Relaxed surfaces of Ta4B2C3 (P-6m2)

Miller indices refer to the conventional cell with roughly a = 3.1 Å, c = 11.4 Å. A slab's termination, or an adsorbate's site, needn't be the most stable one. Unless it was free, the lattice is the bulk crystal's, which may come from another functional.

A (0001) slab with B2 beyond the crystal's formula (4 B, 3 C and 4 Ta atoms), relaxed in r2SCAN:
11
Lattice="3.1145 0 0 -1.5573 2.6973 0 0 0 26.2098" pbc="T T F"
B 1.557 0.899 7.533
B 0 1.798 7.508
Ta 0 0 9.182
C 0 1.798 10.455
Ta 1.557 0.899 11.669
C 0 0 13.105
Ta 1.557 0.899 14.541
C 0 1.798 15.755
Ta 0 0 17.028
B 1.557 0.899 18.676
B 0 1.798 18.702

A (0001) slab with B2Ta2 beyond the crystal's formula (4 B, 3 C and 6 Ta atoms), relaxed in r2SCAN:
13
Lattice="3.1145 0 0 -1.5573 2.6973 0 0 0 29.5697" pbc="T T F"
Ta 0 0 7.638
B 1.557 0.899 9.131
B 0 1.798 9.126
Ta 0 0 10.795
C 0 1.798 12.123
Ta 1.557 0.899 13.392
C 0 0 14.785
Ta 1.557 0.899 16.178
C 0 1.798 17.447
Ta 0 0 18.775
B 1.557 0.899 20.438
B 0 1.798 20.444
Ta 0 0 21.932

A (0001) slab (4 B, 6 C and 8 Ta atoms), relaxed in r2SCAN:
18
Lattice="3.1145 0 0 0 5.3945 0 0 0 26.2098" pbc="T T F"
B 0 3.751 7.629
B 1.557 4.364 7.605
Ta 0 0.003 9.201
Ta 1.557 2.699 9.21
C 0 1.785 10.428
C 1.557 4.487 10.444
Ta 1.557 0.914 11.669
Ta 0 3.588 11.676
C 1.557 2.684 13.099
C 0 5.381 13.111
Ta 1.557 0.891 14.534
Ta 0 3.612 14.541
C 0 1.79 15.765
C 1.557 4.482 15.782
Ta 0 0.002 16.999
Ta 1.557 2.701 17.009
B 1.557 1.054 18.581
B 0 1.666 18.605
